Relaxed surfaces of Bi7Mg8 (P-3m1)

Miller indices refer to the conventional cell with roughly a = 4.7 Å, c = 22.6 Å. A slab's termination, or an adsorbate's site, needn't be the most stable one. Unless it was free, the lattice is the bulk crystal's, which may come from another functional.

A (0001) slab (14 Bi and 16 Mg atoms), relaxed in r2SCAN:
30
Lattice="4.7353 0 0 0 8.2018 0 0 0 37.0485" pbc="T T F"
Bi 0 0.06 8.256
Bi 2.368 6.287 8.967
Bi 0 3.019 9.072
Mg 2.368 1.452 10.079
Mg 0 5.579 10.474
Mg 0 2.746 12.063
Mg 2.368 6.811 12.134
Bi 2.368 1.337 13.104
Bi 0 5.479 13.338
Mg 0 0.043 14.814
Mg 2.368 4.063 14.871
Bi 0 2.729 16.49
Bi 2.368 6.843 16.502
Mg 2.368 1.349 17.563
Mg 0 5.489 17.559
Mg 0 2.752 19.486
Mg 2.368 6.814 19.49
Bi 0 5.46 20.547
Bi 2.368 1.372 20.559
Mg 0 0.038 22.178
Mg 2.368 4.058 22.235
Bi 2.368 6.824 23.71
Bi 0 2.764 23.944
Mg 0 5.492 24.915
Mg 2.368 1.355 24.985
Mg 2.368 6.723 26.575
Mg 0 2.649 26.97
Bi 2.368 1.082 27.976
Bi 0 6.015 28.081
Bi 2.368 4.04 28.792

A (0001) slab with Cl added as an adsorbate (28 Bi, 1 Cl and 32 Mg atoms), relaxed in r2SCAN with the first 30 atoms held:
61
Lattice="4.7353 8.2018 0 -4.7353 8.2018 0 0 0 37.0485" pbc="T T F"
Bi 0 0.06 7.006
Bi 0 8.262 7.006
Bi -2.368 6.287 7.717
Bi 2.368 6.287 7.717
Bi 0 3.019 7.822
Bi 0 11.22 7.822
Mg -2.368 9.654 8.829
Mg 2.368 9.654 8.829
Mg 0 5.579 9.224
Mg 0 13.781 9.224
Mg 0 2.746 10.813
Mg 0 10.948 10.813
Mg -2.368 6.811 10.884
Mg 2.368 6.811 10.884
Bi -2.368 9.539 11.854
Bi 2.368 9.539 11.854
Bi 0 5.479 12.088
Bi 0 13.681 12.088
Mg 0 0.043 13.564
Mg 0 8.245 13.564
Mg -2.368 12.264 13.621
Mg 2.368 12.264 13.621
Bi 0 2.729 15.24
Bi 0 10.93 15.24
Bi -2.368 6.843 15.252
Bi 2.368 6.843 15.252
Mg 0 5.489 16.309
Mg -2.368 9.551 16.313
Mg 2.368 9.551 16.313
Mg 0 13.69 16.309
Mg 0.001 2.749 18.231
Mg -2.37 6.833 18.228
Mg 2.37 6.836 18.235
Mg -0.005 10.939 18.249
Bi -0.006 5.475 19.324
Bi -2.38 9.555 19.294
Bi 2.39 9.581 19.289
Bi -0.005 13.682 19.318
Mg -0.015 8.279 20.87
Mg -2.35 12.287 20.873
Mg 4.67 8.21 21.043
Mg 2.371 12.263 20.952
Bi 0.001 10.933 22.523
Bi 0.226 2.736 22.57
Bi -2.578 6.639 22.709
Bi 2.105 7.081 22.685
Mg -0.418 13.624 23.592
Mg -0.11 5.392 23.748
Mg -2.23 9.384 23.657
Mg 2.495 9.874 23.719
Mg 0.028 10.914 25.532
Mg 0.349 2.615 25.583
Mg -2.898 6.59 25.636
Mg 1.815 7.355 25.607
Bi -2.009 9.151 26.638
Bi -0.741 13.648 26.55
Bi 2.604 9.851 26.733
Bi -0.004 5.421 26.786
Bi 1.895 12.607 27.85
Bi 1.93 3.397 28.282
Cl -0.085 2.637 29.676

A (0001) slab with Cl added as an adsorbate (28 Bi, 1 Cl and 32 Mg atoms), relaxed in r2SCAN with the first 30 atoms held:
61
Lattice="4.7353 8.2018 0 -4.7353 8.2018 0 0 0 37.0485" pbc="T T F"
Bi 0 0.06 7.006
Bi 0 8.262 7.006
Bi -2.368 6.287 7.717
Bi 2.368 6.287 7.717
Bi 0 3.019 7.822
Bi 0 11.22 7.822
Mg -2.368 9.654 8.829
Mg 2.368 9.654 8.829
Mg 0 5.579 9.224
Mg 0 13.781 9.224
Mg 0 2.746 10.813
Mg 0 10.948 10.813
Mg -2.368 6.811 10.884
Mg 2.368 6.811 10.884
Bi -2.368 9.539 11.854
Bi 2.368 9.539 11.854
Bi 0 5.479 12.088
Bi 0 13.681 12.088
Mg 0 0.043 13.564
Mg 0 8.245 13.564
Mg -2.368 12.264 13.621
Mg 2.368 12.264 13.621
Bi 0 2.729 15.24
Bi 0 10.93 15.24
Bi -2.368 6.843 15.252
Bi 2.368 6.843 15.252
Mg 0 5.489 16.309
Mg -2.368 9.551 16.313
Mg 2.368 9.551 16.313
Mg 0 13.69 16.309
Mg 0 2.729 18.225
Mg -2.369 6.823 18.242
Mg 2.369 6.823 18.242
Mg 0 10.941 18.254
Bi 0 5.449 19.307
Bi -2.383 9.568 19.297
Bi 2.383 9.568 19.297
Bi 0 13.663 19.298
Mg 0 8.161 20.922
Mg 0 0.037 20.956
Mg -2.354 12.273 20.968
Mg 2.354 12.273 20.968
Bi 0 10.793 22.506
Bi -2.429 6.864 22.557
Bi 2.429 6.864 22.557
Bi 0 2.943 22.726
Mg 0 13.483 23.569
Mg -2.431 9.616 23.7
Mg 2.431 9.616 23.7
Mg 0 5.678 23.782
Mg -2.593 6.801 25.459
Mg 2.593 6.801 25.459
Mg 0 10.748 25.534
Mg 0 2.762 25.734
Bi 0 13.509 26.592
Bi -2.306 9.387 26.696
Bi 2.306 9.387 26.696
Bi 0 6.227 26.804
Bi -2.08 3.949 27.882
Bi 2.08 3.949 27.882
Cl 0 3.047 29.499

A (0001) slab with Cl added as an adsorbate (28 Bi, 1 Cl and 32 Mg atoms), relaxed in r2SCAN with the first 30 atoms held:
61
Lattice="4.7353 8.2018 0 -4.7353 8.2018 0 0 0 37.0485" pbc="T T F"
Bi 0 0.06 7.006
Bi 0 8.262 7.006
Bi -2.368 6.287 7.717
Bi 2.368 6.287 7.717
Bi 0 3.019 7.822
Bi 0 11.22 7.822
Mg -2.368 9.654 8.829
Mg 2.368 9.654 8.829
Mg 0 5.579 9.224
Mg 0 13.781 9.224
Mg 0 2.746 10.813
Mg 0 10.948 10.813
Mg -2.368 6.811 10.884
Mg 2.368 6.811 10.884
Bi -2.368 9.539 11.854
Bi 2.368 9.539 11.854
Bi 0 5.479 12.088
Bi 0 13.681 12.088
Mg 0 0.043 13.564
Mg 0 8.245 13.564
Mg -2.368 12.264 13.621
Mg 2.368 12.264 13.621
Bi 0 2.729 15.24
Bi 0 10.93 15.24
Bi -2.368 6.843 15.252
Bi 2.368 6.843 15.252
Mg 0 5.489 16.309
Mg -2.368 9.551 16.313
Mg 2.368 9.551 16.313
Mg 0 13.69 16.309
Mg 0 2.735 18.222
Mg 0 10.963 18.214
Mg -2.326 6.848 18.251
Mg 2.326 6.848 18.251
Bi 0 13.722 19.248
Bi 0 5.408 19.332
Bi -2.365 9.594 19.332
Bi 2.365 9.594 19.332
Mg -2.161 12.302 20.854
Mg 2.161 12.302 20.854
Mg 0 0.082 20.98
Mg 0 8.456 21.077
Bi -2.332 6.893 22.473
Bi 2.332 6.893 22.473
Mg 0 5.271 22.586
Bi 0 11.18 22.688
Bi 0 2.471 23.088
Mg 0 14.027 23.825
Mg -2.194 9.474 23.959
Mg 2.194 9.474 23.959
Mg -2.054 6.402 25.344
Mg 2.054 6.402 25.344
Mg 0 11.151 25.558
Mg 0 3.759 25.726
Bi 0 15.237 26.622
Bi -1.617 9.022 26.93
Bi 1.617 9.022 26.93
Bi 0 6.372 27.475
Bi -1.58 12.674 27.5
Bi 1.58 12.674 27.5
Cl 0 2.516 27.637

A (0001) slab (28 Bi and 32 Mg atoms), relaxed in r2SCAN with the first 30 atoms held:
60
Lattice="4.7353 8.2018 0 -4.7353 8.2018 0 0 0 37.0485" pbc="T T F"
Bi 0 0.06 7.006
Bi 0 8.262 7.006
Bi -2.368 6.287 7.717
Bi 2.368 6.287 7.717
Bi 0 3.019 7.822
Bi 0 11.22 7.822
Mg -2.368 9.654 8.829
Mg 2.368 9.654 8.829
Mg 0 5.579 9.224
Mg 0 13.781 9.224
Mg 0 2.746 10.813
Mg 0 10.948 10.813
Mg -2.368 6.811 10.884
Mg 2.368 6.811 10.884
Bi -2.368 9.539 11.854
Bi 2.368 9.539 11.854
Bi 0 5.479 12.088
Bi 0 13.681 12.088
Mg 0 0.043 13.564
Mg 0 8.245 13.564
Mg -2.368 12.264 13.621
Mg 2.368 12.264 13.621
Bi 0 2.729 15.24
Bi 0 10.93 15.24
Bi -2.368 6.843 15.252
Bi 2.368 6.843 15.252
Mg 0 5.489 16.309
Mg -2.368 9.551 16.313
Mg 2.368 9.551 16.313
Mg 0 13.69 16.309
Mg 0 2.727 18.241
Mg 0 10.961 18.212
Mg -2.337 6.818 18.254
Mg 2.337 6.818 18.254
Bi 0 5.404 19.305
Bi -2.354 9.554 19.29
Bi 2.354 9.554 19.29
Bi 0 13.687 19.314
Mg -2.251 12.196 20.888
Mg 2.251 12.196 20.888
Mg 0 0.112 20.96
Mg 0 8.794 21.234
Mg 0 5.66 22.416
Bi 0 2.834 22.645
Bi -2.379 7.196 22.633
Bi 2.379 7.196 22.633
Bi 0 11.328 22.797
Mg -2.313 9.859 23.914
Mg 2.313 9.859 23.914
Mg 0 14.044 23.861
Mg 0 3.611 25.476
Mg -1.799 6.819 25.458
Mg 1.799 6.819 25.458
Mg 0 11.27 25.946
Bi -2.496 9.801 26.835
Bi 2.496 9.801 26.835
Bi 0 14.182 26.791
Bi -1.895 4.701 27.552
Bi 1.895 4.701 27.552
Bi 0 7.929 27.574
